Relaxed structures: Fm-3m La(100) on P63/mcm Zr5Al3C(10-10)

10 cells of La(100) on 3 of Zr5Al3C(10-10), with [01-3] along [1-210]; the film is strained by +1.4% and −0.1% in the plane and −1.7% along its normal. The learned potential PET-MAD placed the film on the substrate, for up to three pairs of terminations. DFT then relaxed up to 6 Å on each side of the interface, with the rest of the substrate held and the rest of the film rigid, and the same atoms of each slab alone.

The interface (Al36C12La50Zr60), relaxed in r2SCAN+rVV10:
158
Lattice="0 8.2969 0 -16.8505 0 0 0 0 38.4" pbc="T T F"
Al -15.448 2.499 6.675
Al -9.831 2.499 6.675
Al -4.214 2.499 6.675
Al -12.64 5.797 6.68
Al -7.023 5.797 6.68
Al -1.407 5.797 6.68
Zr -14.044 0.001 7.173
Zr -8.427 0.001 7.173
Zr -2.811 0.001 7.173
Zr -16.844 8.296 7.177
Zr -11.227 8.296 7.177
Zr -5.61 8.296 7.177
Zr -12.634 3.215 7.997
Zr -7.018 3.215 7.997
Zr -1.401 3.215 7.997
Zr -15.441 5.079 7.997
Zr -9.824 5.079 7.997
Zr -4.207 5.079 7.997
Al -12.639 0.798 9.537
Al -7.022 0.798 9.537
Al -1.406 0.798 9.537
Zr -15.444 2.278 9.546
Zr -9.827 2.278 9.546
Zr -4.21 2.278 9.546
Zr -12.633 6.014 9.547
Zr -7.017 6.014 9.547
Zr -1.4 6.014 9.547
Al -15.444 7.496 9.541
Al -9.827 7.496 9.541
Al -4.21 7.496 9.541
C -14.041 4.147 9.577
C -11.233 4.146 9.579
C -8.424 4.147 9.577
C -5.616 4.146 9.579
C -2.807 4.147 9.577
C 0.001 4.146 9.579
Zr -12.636 3.213 11.171
Zr -7.02 3.213 11.171
Zr -1.403 3.213 11.171
Zr -15.444 5.08 11.171
Zr -9.827 5.08 11.171
Zr -4.21 5.08 11.171
Zr -14.042 0 11.939
Zr -11.234 0 11.939
Zr -8.425 0 11.939
Zr -5.617 0 11.939
Zr -2.808 0 11.939
Zr 0 0 11.939
Al -15.446 2.486 12.423
Al -9.829 2.486 12.423
Al -4.213 2.486 12.423
Al -12.638 5.811 12.423
Al -7.021 5.811 12.423
Al -1.404 5.811 12.423
Al -12.638 1.662 13.851
Al -7.021 1.662 13.851
Al -1.404 1.662 13.851
Al -15.446 6.635 13.851
Al -9.829 6.635 13.851
Al -4.213 6.635 13.851
Zr -14.042 4.148 14.335
Zr -11.234 4.148 14.335
Zr -8.425 4.148 14.335
Zr -5.617 4.148 14.335
Zr -2.808 4.148 14.335
Zr 0 4.148 14.335
Zr -15.427 0.902 15.1
Zr -9.851 0.906 15.111
Zr -4.216 0.991 15.118
Zr -12.635 7.305 15.118
Zr -7 7.391 15.111
Zr -1.424 7.394 15.1
C -8.426 0 16.711
C 0 -0.001 16.699
C -5.621 0.091 16.741
C -2.796 0.091 16.733
Zr -12.645 1.77 16.745
Zr -7.062 1.902 16.72
Zr -1.372 1.909 16.703
Al -15.239 3.277 16.704
Al -10.04 3.29 16.725
Al -6.812 5.008 16.724
Al -1.614 5.019 16.706
Zr -15.478 6.387 16.703
Zr -9.79 6.395 16.718
Zr -4.207 6.527 16.746
C -14.055 8.205 16.733
C -11.231 8.207 16.74
Al -4.223 3.498 16.822
Al -12.625 4.798 16.822
Zr -15.46 0.888 18.26
Zr -9.842 0.884 18.268
Zr -4.202 1.025 18.264
Zr -12.648 7.272 18.264
Zr -7.009 7.413 18.268
Zr -1.389 7.41 18.261
Zr -8.426 4.15 18.816
Zr -0.001 4.147 18.767
Zr -14.061 4.027 19.322
Zr -2.792 4.268 19.328
Zr -11.222 4.031 19.357
Zr -5.63 4.266 19.355
Al -12.676 1.468 19.701
Al -7.163 1.706 19.736
Al -1.313 1.756 19.689
Al -15.539 6.539 19.689
Al -9.691 6.59 19.736
Al -4.177 6.83 19.703
La -4.38 1.778 21.456
La -12.473 6.513 21.456
La -15.304 0.691 21.605
La -10.059 1 21.623
La -6.805 7.3 21.622
La -1.538 7.605 21.605
La -8.424 4.144 21.79
La -0.003 4.149 21.758
La -13.045 3.118 22.437
La -3.825 5.18 22.445
La -2.212 2.598 24.038
La -14.643 5.699 24.035
La -7.366 1.549 24.094
La -9.495 6.749 24.091
La -12.541 0.152 24.4
La -10.59 3.341 24.439
La -6.269 4.953 24.437
La -4.314 8.159 24.392
La -15.877 1.616 24.686
La -0.983 6.686 24.687
La -10.118 0.833 26.927
La -1.693 0.833 26.927
La -13.488 2.492 26.927
La -5.063 2.492 26.927
La -8.433 4.152 26.927
La -0.008 4.152 26.927
La -11.803 5.811 26.927
La -3.378 5.811 26.927
La -15.173 7.47 26.927
La -6.748 7.47 26.927
La -16.017 1.644 29.608
La -7.592 1.644 29.608
La -10.962 3.304 29.608
La -2.537 3.304 29.608
La -14.332 4.963 29.608
La -5.907 4.963 29.608
La -9.277 6.622 29.608
La -0.852 6.622 29.608
La -12.647 8.282 29.608
La -4.222 8.282 29.608
La -10.129 0.808 31.944
La -1.704 0.808 31.944
La -13.499 2.467 31.944
La -5.074 2.467 31.944
La -8.444 4.127 31.944
La -0.019 4.127 31.944
La -11.814 5.786 31.944
La -3.389 5.786 31.944
La -15.184 7.446 31.944
La -6.759 7.446 31.944

The strained slab of Fm-3m La(100) alone (La50), relaxed in r2SCAN+rVV10:
50
Lattice="0 8.2969 0 -16.8505 0 0 0 0 24" pbc="T T F"
La -10.12 0.847 7.131
La -1.696 0.851 7.129
La -13.49 2.509 7.132
La -5.06 2.499 7.126
La -8.44 4.165 7.134
La -0.005 4.167 7.129
La -11.802 5.831 7.125
La -3.379 5.825 7.135
La -15.177 7.48 7.131
La -6.746 7.492 7.127
La -12.643 0.016 9.515
La -4.217 0.021 9.515
La -16.012 1.678 9.514
La -7.588 1.679 9.518
La -10.954 3.34 9.517
La -2.535 3.334 9.514
La -14.33 4.998 9.515
La -5.903 4.997 9.515
La -9.275 6.654 9.512
La -0.847 6.657 9.52
La -10.115 0.851 12.051
La -1.69 0.851 12.051
La -13.486 2.511 12.051
La -5.06 2.511 12.051
La -8.43 4.17 12.051
La -0.005 4.17 12.051
La -11.8 5.829 12.051
La -3.375 5.829 12.051
La -15.171 7.489 12.051
La -6.745 7.489 12.051
La -12.644 0.003 14.732
La -4.219 0.003 14.732
La -16.015 1.663 14.732
La -7.589 1.663 14.732
La -10.959 3.322 14.732
La -2.534 3.322 14.732
La -14.329 4.981 14.732
La -5.904 4.981 14.732
La -9.274 6.641 14.732
La -0.849 6.641 14.732
La -10.127 0.826 17.067
La -1.701 0.826 17.067
La -13.497 2.486 17.067
La -5.071 2.486 17.067
La -8.441 4.145 17.067
La -0.016 4.145 17.067
La -11.812 5.805 17.067
La -3.386 5.805 17.067
La -15.182 7.464 17.067
La -6.756 7.464 17.067
